Relaxed structures from a DFT study of these cases:
- an O vacancy near the interface of amorphous Al2O3 on amorphous InGa3Zn2O8
- an O vacancy with added H near the interface of amorphous Al2O3 on amorphous InGa3Zn2O8

They can include metastable forms and reference structures, such as a clean host or a free molecule. Learned potentials proposed many of the starting structures, and made any amorphous part.

A periodic cell (Al52Ga30HIn10O157Zn20, charge +1), relaxed in HSE06:
270
Lattice="11 0 0 0 11 0 0 0 25.3497" pbc="T T T"
Al 0.458 1.136 0.029
O 7.771 9.607 0
Ga 8.399 3.934 0.074
In 2.481 3.807 0.285
O 0.262 10.239 0.315
Ga 9.473 10.211 0.372
Zn 6.966 0.364 0.505
Zn 3.544 0.685 0.695
O 6.045 7.082 0.836
Ga 5.588 5.156 0.905
Ga 3.154 7.09 1.03
O 5.676 3.188 1.099
O 3.742 5.333 1.065
In 10.889 6.243 1.333
O 1.455 7.575 1.475
Zn 1.432 9.503 1.584
O 2.995 2.325 1.655
O 3.245 10.123 1.738
O 0.211 1.374 1.819
O 8.701 3.556 1.808
O 8.867 10.791 2.076
O 6.066 0.438 2.188
Zn 10.519 3.095 2.314
O 0.669 4.639 2.471
Ga 5.899 2.193 2.596
O 9.819 7.416 2.631
O 4.014 7.69 2.562
O 6.086 5.378 2.774
Ga 5.761 7.272 2.871
Ga 10.28 0.407 3.111
O 7.244 8.195 3.238
Zn 7.833 4.337 3.322
Ga 2.732 2.156 3.433
In 7.236 10.212 3.449
O 0.376 9.899 3.486
Ga 3.821 10.105 3.455
O 7.161 2.551 3.902
O 4.572 2.65 3.863
Ga 10.914 8.134 3.898
Zn 4.771 4.683 3.977
O 2.794 0.512 4.136
Zn 8.52 7.111 4.117
O 10.026 1.947 4.194
Ga 1.28 4.981 4.186
Zn 3.042 7.209 4.247
O 1.141 6.87 4.274
O 5.388 9.99 4.393
O 1.686 3.063 4.582
O 8.527 5.356 4.726
O 3.134 5.227 4.764
O 2.984 9.056 4.894
O 8.651 10.826 4.875
O 5.073 7.297 4.99
Zn 1.557 10.394 5.045
Ga 8.326 1.696 5.101
Ga 5.455 2.523 5.545
O 9.843 8.054 5.464
O 5.873 4.316 5.679
Zn 10.741 2.952 5.82
O 0.529 4.747 5.923
Ga 4.633 8.929 5.861
O 6.679 1.268 6.088
Zn 4.779 6.013 6.36
O 8.816 2.883 6.496
In 2.455 3.895 6.55
In 7.724 4.942 6.596
Zn 10.714 6.38 6.6
In 9.148 9.686 6.637
O 0.532 10.291 6.636
O 4.041 2.468 6.75
O 4.54 10.493 6.95
O 7.121 9.26 7.183
Ga 6.308 10.887 7.268
O 0.982 2.456 7.45
O 1.28 7.109 7.527
O 9.204 5.903 7.641
O 6.245 6.157 7.648
Zn 1.531 0.586 7.745
O 3.664 5.148 7.744
O 4.201 8.108 7.731
Ga 0.839 8.8 7.789
O 8.941 0.29 8.074
Ga 4.488 1.955 8.447
In 8.073 2.183 8.424
O 10.095 8.911 8.471
Ga 3.876 9.835 8.613
O 6.158 1.164 8.673
O 7.125 4.038 8.717
Zn 2.882 6.768 8.67
In 6.183 7.916 8.775
O 2.03 9.658 8.828
O 3.192 0.789 8.906
Ga 5.377 4.902 8.858
Ga 0.381 2.736 9.206
Zn 8.891 5.075 9.315
O 9.642 3.209 9.524
O 5.443 9.714 9.644
O 0.268 0.9 9.746
O 4.546 3.338 9.656
O 1.619 3.964 9.832
Ga 9.639 10.908 9.775
Ga 9.48 7.912 9.879
O 4.868 6.339 9.964
O 7.748 7.412 10.022
Zn 1.957 0.103 10.361
Zn 6.331 0.228 10.526
O 10.009 6.265 10.498
O 8.248 0.976 10.557
O 2.067 6.961 10.59
Ga 3.111 3.372 10.805
O 9.832 9.457 10.998
In 0.758 5.432 11.158
O 2.964 9.809 11.322
O 2.493 1.792 11.55
In 9.169 2.531 11.668
Zn 7.913 6.311 11.736
Ga 4.508 6.353 11.759
Ga 2.213 8.281 11.885
O 10.979 3.544 11.968
O 3.584 4.678 12.035
O 5.383 0.993 12.054
O 8.206 4.403 12.125
Zn 3.739 0.136 12.487
O 6.133 6.844 12.461
Ga 1.147 1.552 12.839
Ga 9.895 9.062 12.841
O 10.364 1.092 12.864
O 3.53 7.453 12.947
O 8.554 7.793 13.012
O 0.679 8.311 13.02
O 0.671 5.627 13.287
Ga 6.234 1.81 13.415
O 2.067 0.09 13.527
O 8.075 2.081 13.63
Ga 6.797 8.198 13.564
O 6.016 3.614 13.707
Al 0.073 4.044 13.669
Zn 4.149 4.118 13.754
Al 7.841 4.052 13.82
O 6.602 9.986 13.8
O 1.309 2.867 14.088
Al 0.763 7.034 14.285
O 9.746 9.991 14.432
Ga 9.497 0.905 14.587
O 9.582 4.032 14.609
O 7.531 5.555 14.807
Al 3.793 7.463 14.762
O 4.255 5.678 15.02
O 5.568 1.31 15.121
O 5.801 7.579 15.114
O 3.443 9.249 15.096
Al 2.102 10.458 15.137
O 2.159 6.759 15.278
O 10.4 7.242 15.345
Al 6.533 10.796 15.328
O 3.349 3.407 15.505
Al 5.92 5.763 15.634
Al 8.837 6.447 15.697
Al 1.502 2.5 15.847
O 8.124 0.341 15.913
O 10.593 1.891 15.91
Al 2.64 5.105 15.907
Al 10.009 8.957 15.938
O 2.345 0.95 16.048
O 0.757 9.64 15.985
Al 4.862 2.666 16.137
O 8.318 8.156 16.058
O 0.936 4.255 16.18
Al 9.886 3.537 16.397
O 5.876 4.098 16.488
O 5.823 9.763 16.546
Al 6.668 8.168 16.745
Al 4.157 9.302 16.731
O 9.059 5.154 16.941
O 8.185 2.845 16.955
O 4.172 7.618 17.11
O 6.763 6.335 17.197
Al 7.399 4.393 17.345
Al 8.1 1.183 17.467
O 4.441 1.911 17.636
O 3.003 10.176 17.611
O 2.754 5.286 17.669
Al 1.247 9.615 17.697
O 1.66 2.508 17.846
Al 2.812 1.005 17.892
O 10.26 9.061 17.974
Al 1.238 4.325 18.161
Al 2.944 6.973 18.164
O 1.489 7.959 18.177
O 6.687 0.575 18.338
O 10.397 3.424 18.253
O 9.502 0.771 18.469
O 0.179 5.709 18.455
O 7.032 8.503 18.472
O 1.023 0.172 18.558
Al 0.053 1.77 18.556
Al 9.568 5.047 18.926
Al 7.358 6.784 18.934
Al 10.875 7.387 18.887
O 7.614 4.739 19.084
O 9.108 6.842 19.141
Al 5.27 1.509 19.167
Al 9.585 10.17 19.248
Al 6.551 10.02 19.364
O 3.526 0.905 19.632
O 4.929 9.256 19.692
O 3.277 6.878 19.898
O 5.987 6.362 20.037
O 6.115 2.792 20.135
O 1.795 4.308 20.105
O 8.138 10.107 20.242
O 0.545 1.791 20.316
Al 1.15 0.058 20.413
Al 6.226 4.595 20.471
O 2.339 9.698 20.515
O 5.758 0.348 20.578
O 0.524 7.242 20.554
O 10.712 9.989 20.56
Al 3.988 10.468 20.642
O 9.84 4.729 20.723
Al 5.225 7.832 20.744
Al 3.044 5.384 20.778
Al 2.162 7.984 21.173
Al 1.32 3.02 21.265
O 4.449 4.464 21.266
Al 6.649 1.586 21.514
Al 0.253 5.677 21.479
O 6.611 8.449 21.641
O 8.344 2.111 21.829
Al 8.842 3.85 21.876
O 7.315 4.785 21.949
O 3.884 8.158 21.901
Al 7.839 9.593 21.924
O 2.108 6.119 22.104
O 2.708 2.329 22.159
O 1.026 0.129 22.29
Al 0.044 9.624 22.283
O 0.522 4.04 22.429
Al 4.185 3.251 22.547
O 3.966 10.884 22.492
O 7.084 0.035 22.786
O 5.698 2.381 22.784
O 1.211 8.426 22.79
O 9.39 9.062 22.75
Al 2.482 0.738 23.028
O 10.586 6.325 23.033
O 5.235 6.317 23.343
Al 6.804 5.742 23.37
Al 4.385 7.774 23.515
Al 5.429 10.691 23.498
Al 8.668 1.738 23.593
O 9.271 3.514 23.614
Al 1.561 6.866 23.677
Al 9.496 7.505 23.724
O 7.8 7.114 23.955
Al 10.927 4.387 24.135
O 5.445 9.041 24.193
O 4.087 3.448 24.287
O 9.806 0.771 24.481
O 3.013 7.534 24.562
O 2.131 0.864 24.699
Al 5.694 2.606 24.685
O 6.773 4.633 24.78
O 1.287 5.483 24.792
O 5.196 0.796 24.877
O 7.487 2.08 24.869
Al 6.786 8.173 25.034
O 0.577 2.974 25.076
H 10.13 8.004 25.131
O 9.739 5.245 25.294

A periodic cell (Al52Ga30In10O158Zn20), relaxed in r2SCAN:
270
Lattice="11 0 0 0 11 0 0 0 25.3497" pbc="T T T"
Al 0.39 1.144 0.029
Ga 8.324 3.889 0.017
O 7.9 9.586 0.027
In 2.463 3.92 0.355
O 0.236 10.338 0.361
O 5.67 7.123 0.515
Zn 3.523 0.713 0.666
Zn 7.551 0.451 0.765
Ga 5.579 5.232 0.956
Ga 3.488 7.26 1.07
O 5.717 3.27 1.155
O 3.73 5.393 1.227
In 0.083 6.452 1.284
Zn 1.406 9.517 1.548
O 3.019 2.366 1.628
O 8.746 3.561 1.745
O 1.755 7.623 1.703
O 3.246 10.113 1.654
O 0.288 1.452 1.849
Zn 10.644 3.248 1.898
O 6.034 0.394 2.095
O 8.734 0.015 2.258
O 0.786 4.728 2.368
Ga 5.883 2.125 2.569
O 9.866 7.448 2.603
O 4.168 7.858 2.721
O 6.109 5.485 2.807
Ga 10.283 0.494 3.053
O 7.283 8.174 3.135
Zn 7.874 4.263 3.296
Ga 2.705 2.109 3.384
Ga 5.76 7.286 3.408
Ga 3.848 10.003 3.374
O 0.35 9.944 3.474
In 7.211 10.209 3.47
O 4.549 2.633 3.829
Zn 4.678 4.634 3.812
O 7.153 2.518 3.885
Ga 10.855 8.211 3.932
Zn 8.555 7.05 4.001
O 2.822 0.456 4.068
Zn 2.819 7.255 4.072
Ga 1.264 4.959 4.158
O 10.03 1.834 4.355
O 0.975 6.846 4.389
O 5.361 9.95 4.425
O 1.741 3.085 4.553
O 8.539 5.326 4.686
O 3.136 5.351 4.668
O 2.94 9.007 4.897
Zn 1.551 10.425 5.012
O 8.472 10.772 5.049
Ga 8.293 1.648 5.126
O 5.234 7.331 5.194
Ga 5.41 2.549 5.518
O 9.766 8.043 5.467
O 5.82 4.343 5.603
Zn 10.666 2.933 5.836
O 0.494 4.699 5.91
Ga 4.537 8.932 5.92
O 6.611 1.318 6.133
Zn 4.688 5.91 6.319
O 8.736 2.912 6.51
Zn 10.682 6.382 6.509
In 2.385 3.853 6.57
In 7.681 4.951 6.56
O 0.531 10.264 6.605
O 4.001 2.461 6.744
In 9.087 9.649 6.685
O 4.463 10.501 6.989
Ga 6.251 10.886 7.239
O 7.054 9.254 7.27
O 0.931 2.403 7.451
O 1.239 7.066 7.516
O 9.18 5.914 7.606
O 6.178 6.123 7.639
Zn 1.539 0.548 7.702
O 3.598 5.122 7.741
O 4.123 8.11 7.77
Ga 0.82 8.77 7.753
O 8.946 0.297 8.102
Ga 4.457 1.937 8.442
In 8.021 2.172 8.422
O 10.082 8.887 8.465
O 6.114 1.128 8.695
Zn 2.839 6.749 8.66
Ga 3.826 9.827 8.681
O 7.101 4.038 8.754
In 6.132 7.895 8.776
O 1.963 9.665 8.829
O 3.141 0.798 8.93
Ga 5.357 4.884 8.864
Ga 0.346 2.708 9.209
Zn 8.862 5.07 9.276
O 9.611 3.208 9.525
O 4.529 3.325 9.655
O 5.381 9.675 9.716
O 0.211 0.914 9.838
O 1.601 3.946 9.801
Ga 9.598 10.905 9.807
Ga 9.459 7.894 9.866
O 4.831 6.323 9.959
O 7.72 7.404 10.02
Zn 1.882 0.089 10.365
Zn 6.302 0.191 10.531
O 9.975 6.24 10.492
O 8.193 0.955 10.587
O 2.028 6.962 10.558
Ga 3.089 3.359 10.795
O 9.818 9.437 10.998
In 0.74 5.412 11.14
O 2.946 9.809 11.282
O 2.488 1.781 11.549
In 9.151 2.522 11.658
Zn 7.917 6.288 11.709
Ga 4.506 6.336 11.757
Ga 2.194 8.279 11.853
O 5.352 0.994 12.041
O 10.981 3.519 11.969
O 3.548 4.673 12.031
O 8.202 4.399 12.125
Zn 3.706 0.151 12.454
O 6.136 6.817 12.456
Ga 1.118 1.541 12.814
Ga 9.888 9.055 12.841
O 10.338 1.065 12.856
O 3.524 7.457 12.912
O 8.562 7.762 13.007
O 0.676 8.307 13.009
O 0.673 5.619 13.279
Ga 6.217 1.808 13.396
O 2.037 0.062 13.494
O 8.059 2.081 13.637
Ga 6.804 8.182 13.553
O 5.997 3.616 13.684
Al 0.083 4.034 13.672
Zn 4.125 4.095 13.742
Al 7.829 4.046 13.817
O 6.623 9.98 13.771
O 1.318 2.845 14.073
Al 0.768 7.03 14.276
O 9.749 9.973 14.438
Ga 9.495 0.887 14.589
O 9.582 4.021 14.603
Al 3.802 7.462 14.718
O 7.522 5.549 14.802
O 4.257 5.674 14.995
O 5.567 1.303 15.112
O 5.795 7.582 15.101
O 3.459 9.24 15.074
Al 2.109 10.444 15.111
O 2.171 6.772 15.262
O 10.411 7.222 15.346
Al 6.539 10.79 15.303
O 3.355 3.398 15.502
Al 5.914 5.772 15.638
Al 8.842 6.432 15.683
Al 1.535 2.495 15.833
O 8.125 0.328 15.911
O 10.602 1.876 15.901
Al 2.648 5.116 15.9
O 2.369 0.933 16.024
O 8.321 8.143 16.038
Al 10.02 8.94 15.95
O 0.78 9.614 15.968
Al 4.867 2.655 16.139
O 0.96 4.257 16.151
Al 9.873 3.514 16.388
O 5.868 4.101 16.485
O 5.837 9.763 16.527
Al 4.177 9.286 16.711
Al 6.687 8.18 16.756
O 9.047 5.136 16.931
O 8.169 2.825 16.954
O 4.209 7.615 17.142
O 6.757 6.349 17.204
Al 7.388 4.38 17.353
Al 8.091 1.16 17.476
O 4.45 1.895 17.638
O 3.032 10.154 17.602
O 2.777 5.286 17.666
Al 1.275 9.589 17.683
O 1.687 2.504 17.826
Al 2.828 0.978 17.886
O 10.271 9.043 17.951
Al 1.258 4.321 18.15
O 10.407 3.403 18.214
Al 2.983 6.968 18.201
O 1.51 7.937 18.176
O 6.689 0.552 18.36
O 9.516 0.748 18.447
O 0.184 5.695 18.414
O 1.05 0.164 18.509
Al 0.065 1.751 18.522
O 7.105 8.541 18.47
Al 9.576 5.026 18.904
Al 7.374 6.81 18.941
Al 10.894 7.364 18.889
O 7.608 4.74 19.081
O 9.126 6.826 19.137
Al 5.268 1.486 19.184
Al 9.598 10.15 19.242
Al 6.591 10.011 19.436
O 3.541 0.85 19.642
O 5.019 9.2 19.803
O 3.248 6.864 19.943
O 6.092 2.816 20.114
O 1.785 4.314 20.114
O 6.035 6.41 20.076
O 0.575 1.765 20.272
O 8.188 10.15 20.288
Al 1.208 0.039 20.367
Al 6.232 4.622 20.47
O 2.362 9.664 20.452
O 10.769 9.945 20.513
O 5.791 0.367 20.622
O 0.533 7.187 20.556
O 9.882 4.644 20.66
Al 4.018 10.403 20.701
Al 3.035 5.381 20.824
Al 5.343 7.817 20.972
Al 1.347 2.976 21.241
Al 2.18 7.978 21.154
O 4.456 4.471 21.26
Al 6.636 1.673 21.504
Al 0.257 5.61 21.459
O 8.34 2.165 21.78
O 6.731 8.559 21.755
Al 8.865 3.885 21.881
O 7.331 4.811 21.942
O 3.865 8.295 21.932
Al 7.929 9.741 22.017
O 2.754 2.345 22.142
O 1.109 0.123 22.235
O 2.098 6.099 22.169
Al 0.083 9.648 22.252
O 0.553 3.941 22.435
O 4.002 10.929 22.522
Al 4.185 3.301 22.579
O 1.209 8.406 22.749
O 5.713 2.463 22.808
O 7.153 0.198 22.872
O 10.347 6.031 22.933
O 5.274 6.502 22.924
O 9.463 9.489 22.927
Al 2.511 0.777 23.036
Al 6.745 5.782 23.328
Al 8.586 1.661 23.538
Al 4.427 7.881 23.534
O 9.24 3.512 23.631
Al 5.461 10.834 23.58
Al 1.625 6.96 23.727
O 7.75 7.09 24.047
Al 10.896 4.388 24.068
Al 9.452 6.766 24.206
O 5.478 9.162 24.193
O 4.071 3.586 24.312
O 9.841 0.815 24.384
O 3.078 7.564 24.593
O 2.07 0.981 24.681
Al 5.671 2.655 24.743
O 6.693 4.664 24.74
O 1.214 5.564 24.781
O 5.1 0.939 24.882
O 7.491 2.099 24.908
Ga 9.72 9.705 24.929
O 10.41 7.911 25.042
Al 6.774 8.265 25.059
O 0.475 3.083 25.205
O 9.639 5.34 25.294
